Relaxed structures: P63/mmc MnAs(10-11) on P-6m2 GaSe(0001)

2 cells of MnAs(10-11) on 4 of GaSe(0001), with [1-210] along [11-20]; the film is strained by +0.6% and −0.4% in the plane and −0.1% along its normal. The learned potential PET-MAD placed the film on the substrate, for up to three pairs of terminations. DFT then relaxed up to 6 Å on each side of the interface, with the rest of the substrate held and the rest of the film rigid, and the same atoms of each slab alone.

The interface (20 As, 32 Ga, 20 Mn and 32 Se atoms), relaxed in r2SCAN+rVV10:
104
Lattice="3.7598 0 0 0 13.0243 0 0 0 57.6" pbc="T T F"
Se 1.879 1.089 7.159
Se 3.759 4.345 7.159
Se 1.879 7.601 7.159
Se 3.759 10.857 7.159
Ga 3.757 0.003 8.32
Ga 1.877 3.259 8.32
Ga 3.757 6.515 8.32
Ga 1.877 9.771 8.32
Ga 0.001 0 10.761
Ga 1.881 3.256 10.761
Ga 0.001 6.512 10.761
Ga 1.881 9.768 10.761
Se 1.88 1.085 11.922
Se 0 4.341 11.922
Se 1.88 7.598 11.922
Se 0 10.854 11.922
Se 0 0 15.189
Se 1.88 3.256 15.189
Se 0 6.512 15.189
Se 1.88 9.768 15.189
Ga 0 2.171 16.346
Ga 1.88 5.427 16.346
Ga 0 8.683 16.346
Ga 1.88 11.939 16.346
Ga 0 2.171 18.778
Ga 1.88 5.427 18.778
Ga 0 8.683 18.778
Ga 1.88 11.939 18.778
Se 0 0 19.935
Se 1.88 3.256 19.935
Se 0 6.512 19.935
Se 1.88 9.768 19.935
Se 1.88 1.085 23.202
Se 0 4.341 23.202
Se 1.88 7.598 23.202
Se 0 10.854 23.202
Ga 0 0 24.36
Ga 1.88 3.256 24.36
Ga 0 6.512 24.36
Ga 1.88 9.768 24.36
Ga 0 0 26.792
Ga 1.88 3.256 26.792
Ga 0 6.512 26.792
Ga 1.88 9.768 26.792
Se 1.88 1.085 27.95
Se 0 4.341 27.95
Se 1.88 7.598 27.95
Se 0 10.854 27.95
Se 0 0 31.217
Se 1.88 3.256 31.217
Se 0 6.512 31.217
Se 1.88 9.768 31.217
Ga 0.013 2.171 32.329
Ga 3.746 8.679 32.328
Ga 1.885 5.436 32.431
Ga 1.871 11.948 32.438
Ga 0.6 1.769 34.663
Ga 3.196 8.248 34.672
Ga 2.404 5.809 34.9
Ga 1.377 12.374 34.897
Se 2.479 3.103 35.642
Se 1.315 9.574 35.647
Se 0.631 5.901 36.589
Se 3.157 12.392 36.572
Mn 0.877 3.567 37.67
Mn 2.925 10.063 37.661
As 0.966 1.442 38.995
As 2.832 7.952 39.006
Mn 2.852 12.669 39.144
Mn 0.948 6.159 39.156
As 2.811 4.364 39.394
As 0.989 10.872 39.387
Mn 2.838 2.097 40.598
Mn 0.959 8.611 40.602
As 0.955 6.303 41.744
As 2.841 12.815 41.738
Mn 2.832 4.553 41.972
Mn 0.964 11.066 41.969
As 0.955 2.78 42.205
As 2.841 9.294 42.206
Mn 0.958 0.473 43.368
Mn 2.837 6.985 43.368
As 2.837 4.693 44.538
As 0.958 11.205 44.538
Mn 0.958 2.932 44.772
Mn 2.837 9.445 44.772
As 2.837 1.172 45.006
As 0.958 7.684 45.006
Mn 0.958 5.392 46.177
Mn 2.837 11.904 46.177
As 0.958 3.1 47.347
As 2.837 9.612 47.347
Mn 2.837 1.34 47.581
Mn 0.958 7.852 47.581
As 2.837 6.091 47.816
As 0.958 12.603 47.816
Mn 2.837 3.799 48.986
Mn 0.958 10.311 48.986
As 2.837 1.507 50.157
As 0.958 8.02 50.157
Mn 2.837 6.259 50.391
Mn 0.958 12.771 50.391
As 0.958 4.498 50.625
As 2.837 11.01 50.625

The strained slab of P63/mmc MnAs(10-11) alone (20 As and 20 Mn atoms), relaxed in r2SCAN+rVV10:
40
Lattice="3.7598 0 0 0 13.0243 0 0 0 25.92" pbc="T T F"
Mn 0.947 3.101 6.851
Mn 2.827 9.613 6.851
As 0.947 0.825 7.616
As 2.827 7.337 7.616
As 2.827 4.047 8.129
Mn 0.947 5.751 8.069
As 0.947 10.559 8.129
Mn 2.827 12.263 8.069
Mn 2.827 1.687 9.298
Mn 0.947 8.199 9.298
As 0.947 5.949 10.58
As 2.827 12.461 10.58
Mn 2.827 4.159 10.75
Mn 0.947 10.671 10.75
As 0.947 2.39 10.954
As 2.827 8.902 10.954
Mn 0.947 0.13 12.141
Mn 2.827 6.642 12.141
As 2.827 4.351 13.311
As 0.947 10.863 13.311
Mn 0.947 2.59 13.545
Mn 2.827 9.102 13.545
As 2.827 0.829 13.779
As 0.947 7.341 13.779
Mn 0.947 5.049 14.95
Mn 2.827 11.562 14.95
As 0.947 2.758 16.12
As 2.827 9.27 16.12
Mn 2.827 0.997 16.355
Mn 0.947 7.509 16.355
As 2.827 5.748 16.589
As 0.947 12.26 16.589
Mn 2.827 3.456 17.759
Mn 0.947 9.969 17.759
As 2.827 1.165 18.93
As 0.947 7.677 18.93
Mn 2.827 5.916 19.164
Mn 0.947 12.428 19.164
As 0.947 4.155 19.398
As 2.827 10.667 19.398

The interface (20 As, 32 Ga, 20 Mn and 32 Se atoms), relaxed in r2SCAN+rVV10:
104
Lattice="3.7598 0 0 0 13.0243 0 0 0 57.6" pbc="T T F"
Se 3.759 0.003 7.161
Se 1.879 3.259 7.161
Se 3.759 6.515 7.161
Se 1.879 9.771 7.161
Ga 3.758 2.173 8.322
Ga 1.878 5.429 8.322
Ga 3.758 8.685 8.322
Ga 1.878 11.941 8.322
Ga 0.001 2.171 10.763
Ga 1.881 5.427 10.763
Ga 0.001 8.683 10.763
Ga 1.881 11.939 10.763
Se 0 0 11.924
Se 1.88 3.256 11.924
Se 0 6.512 11.924
Se 1.88 9.768 11.924
Se 1.88 1.085 15.191
Se 0 4.341 15.191
Se 1.88 7.598 15.191
Se 0 10.854 15.191
Ga 0 0 16.349
Ga 1.88 3.256 16.349
Ga 0 6.512 16.349
Ga 1.88 9.768 16.349
Ga 0 0 18.781
Ga 1.88 3.256 18.781
Ga 0 6.512 18.781
Ga 1.88 9.768 18.781
Se 1.88 1.085 19.939
Se 0 4.341 19.939
Se 1.88 7.598 19.939
Se 0 10.854 19.939
Se 0 0 23.206
Se 1.88 3.256 23.206
Se 0 6.512 23.206
Se 1.88 9.768 23.206
Ga 0 2.171 24.363
Ga 1.88 5.427 24.363
Ga 0 8.683 24.363
Ga 1.88 11.939 24.363
Ga 0 2.171 26.795
Ga 1.88 5.427 26.795
Ga 0 8.683 26.795
Ga 1.88 11.939 26.795
Se 0 0 27.952
Se 1.88 3.256 27.952
Se 0 6.512 27.952
Se 1.88 9.768 27.952
Se 1.88 1.085 31.219
Se 0 4.341 31.219
Se 1.88 7.598 31.219
Se 0 10.854 31.219
Ga 1.893 3.25 32.33
Ga 1.868 9.77 32.332
Ga 3.755 0.01 32.432
Ga 0.01 6.522 32.444
Ga 2.425 2.807 34.679
Ga 1.261 9.385 34.66
Ga 3.227 0.36 34.905
Ga 0.492 6.977 34.899
Se 3.143 10.72 35.645
Se 0.547 4.125 35.654
Se 1.235 0.486 36.6
Se 2.467 6.956 36.566
Mn 2.694 4.631 37.661
Mn 0.984 11.176 37.679
As 2.789 2.528 39.016
As 0.896 9.045 38.995
Mn 2.768 7.245 39.142
Mn 0.912 0.738 39.166
As 0.873 5.448 39.389
As 2.81 11.969 39.402
Mn 0.902 3.189 40.61
Mn 2.784 9.7 40.601
As 2.781 7.393 41.741
As 0.908 0.882 41.752
Mn 0.898 5.645 41.973
Mn 2.79 12.156 41.979
As 2.781 3.873 42.212
As 0.907 10.382 42.209
Mn 2.786 1.563 43.373
Mn 0.906 8.076 43.373
As 0.906 5.784 44.543
As 2.786 12.296 44.543
Mn 2.786 4.023 44.778
Mn 0.906 10.535 44.778
As 0.906 2.262 45.012
As 2.786 8.775 45.012
Mn 2.786 6.483 46.182
Mn 0.906 12.995 46.182
As 2.786 4.191 47.353
As 0.906 10.703 47.353
Mn 0.906 2.43 47.587
Mn 2.786 8.942 47.587
As 2.786 0.67 47.821
As 0.906 7.182 47.821
Mn 0.906 4.89 48.991
Mn 2.786 11.402 48.991
As 0.906 2.598 50.162
As 2.786 9.11 50.162
Mn 2.786 0.837 50.396
Mn 0.906 7.349 50.396
As 2.786 5.589 50.63
As 0.906 12.101 50.63

The interface (20 As, 32 Ga, 20 Mn and 32 Se atoms), relaxed in r2SCAN+rVV10:
104
Lattice="3.7598 0 0 0 13.0243 0 0 0 57.6" pbc="T T F"
Se 3.759 0.003 6.654
Se 1.879 3.259 6.654
Se 3.759 6.515 6.654
Se 1.879 9.771 6.654
Ga 3.758 2.173 7.816
Ga 1.878 5.429 7.816
Ga 3.758 8.685 7.816
Ga 1.878 11.941 7.816
Ga 0.001 2.171 10.257
Ga 1.881 5.427 10.257
Ga 0.001 8.683 10.257
Ga 1.881 11.939 10.257
Se 0 0 11.418
Se 1.88 3.256 11.418
Se 0 6.512 11.418
Se 1.88 9.768 11.418
Se 1.88 1.085 14.685
Se 0 4.341 14.685
Se 1.88 7.598 14.685
Se 0 10.854 14.685
Ga 0 0 15.843
Ga 1.88 3.256 15.843
Ga 0 6.512 15.843
Ga 1.88 9.768 15.843
Ga 0 0 18.275
Ga 1.88 3.256 18.275
Ga 0 6.512 18.275
Ga 1.88 9.768 18.275
Se 1.88 1.085 19.433
Se 0 4.341 19.433
Se 1.88 7.598 19.433
Se 0 10.854 19.433
Se 0 0 22.7
Se 1.88 3.256 22.7
Se 0 6.512 22.7
Se 1.88 9.768 22.7
Ga 0 2.171 23.857
Ga 1.88 5.427 23.857
Ga 0 8.683 23.857
Ga 1.88 11.939 23.857
Ga 0 2.171 26.288
Ga 1.88 5.427 26.288
Ga 0 8.683 26.288
Ga 1.88 11.939 26.288
Se 0 0 27.446
Se 1.88 3.256 27.446
Se 0 6.512 27.446
Se 1.88 9.768 27.446
Se 1.88 1.085 30.713
Se 0 4.341 30.713
Se 1.88 7.598 30.713
Se 0 10.854 30.713
Ga 3.759 0.001 31.872
Ga 1.872 3.258 31.86
Ga 0.001 6.514 31.872
Ga 1.888 9.77 31.86
Ga 0.005 0.011 34.304
Ga 1.821 3.239 34.282
Ga 3.753 6.523 34.303
Ga 1.938 9.751 34.283
Se 3.686 4.333 35.444
Se 0.074 10.845 35.444
Se 1.877 1.093 35.464
Se 1.881 7.604 35.464
As 0.975 6.054 38.368
As 2.778 12.565 38.367
Mn 2.844 4.286 38.619
Mn 0.908 10.798 38.619
As 0.961 2.659 38.751
As 2.792 9.171 38.752
Mn 0.917 0.372 39.842
Mn 2.836 6.884 39.843
As 2.821 4.626 41.134
As 0.932 11.138 41.134
Mn 0.94 2.858 41.272
Mn 2.813 9.37 41.272
As 2.811 1.076 41.49
As 0.942 7.588 41.49
Mn 0.938 5.32 42.732
Mn 2.815 11.833 42.732
As 0.936 3.027 43.85
As 2.816 9.539 43.85
Mn 2.816 1.266 44.084
Mn 0.936 7.778 44.084
As 2.816 6.017 44.318
As 0.936 12.53 44.318
Mn 2.816 3.726 45.488
Mn 0.936 10.238 45.488
As 2.816 1.434 46.659
As 0.936 7.946 46.659
Mn 2.816 6.185 46.893
Mn 0.936 12.697 46.893
As 0.936 4.425 47.127
As 2.816 10.937 47.127
Mn 0.936 2.133 48.298
Mn 2.816 8.645 48.298
As 2.816 6.353 49.468
As 0.936 12.865 49.468
Mn 0.936 4.592 49.702
Mn 2.816 11.105 49.702
As 2.816 2.832 49.936
As 0.936 9.344 49.936
Mn 2.816 0.54 51.107
Mn 0.936 7.052 51.107

The strained slab of P63/mmc MnAs(10-11) alone (20 As and 20 Mn atoms), relaxed in r2SCAN+rVV10:
40
Lattice="3.7598 0 0 0 13.0243 0 0 0 25.92" pbc="T T F"
As 0.935 6.047 6.574
As 2.814 12.559 6.574
Mn 2.814 4.311 6.923
Mn 0.934 10.823 6.923
As 0.934 2.689 7.02
As 2.814 9.201 7.02
Mn 0.935 0.381 8.087
Mn 2.815 6.893 8.087
As 2.815 4.641 9.42
As 0.935 11.153 9.42
Mn 0.935 2.861 9.554
Mn 2.815 9.373 9.554
As 2.815 1.069 9.763
As 0.935 7.581 9.763
Mn 0.936 5.307 11.021
Mn 2.816 11.819 11.021
As 0.936 3.005 12.141
As 2.816 9.517 12.141
Mn 2.816 1.244 12.375
Mn 0.936 7.756 12.375
As 2.816 5.996 12.609
As 0.936 12.508 12.609
Mn 2.816 3.704 13.779
Mn 0.936 10.216 13.779
As 2.816 1.412 14.95
As 0.936 7.924 14.95
Mn 2.816 6.163 15.184
Mn 0.936 12.676 15.184
As 0.936 4.403 15.418
As 2.816 10.915 15.418
Mn 0.936 2.111 16.589
Mn 2.816 8.623 16.589
As 2.816 6.331 17.759
As 0.936 12.843 17.759
Mn 0.936 4.571 17.993
Mn 2.816 11.083 17.993
As 2.816 2.81 18.227
As 0.936 9.322 18.227
Mn 2.816 0.518 19.398
Mn 0.936 7.03 19.398
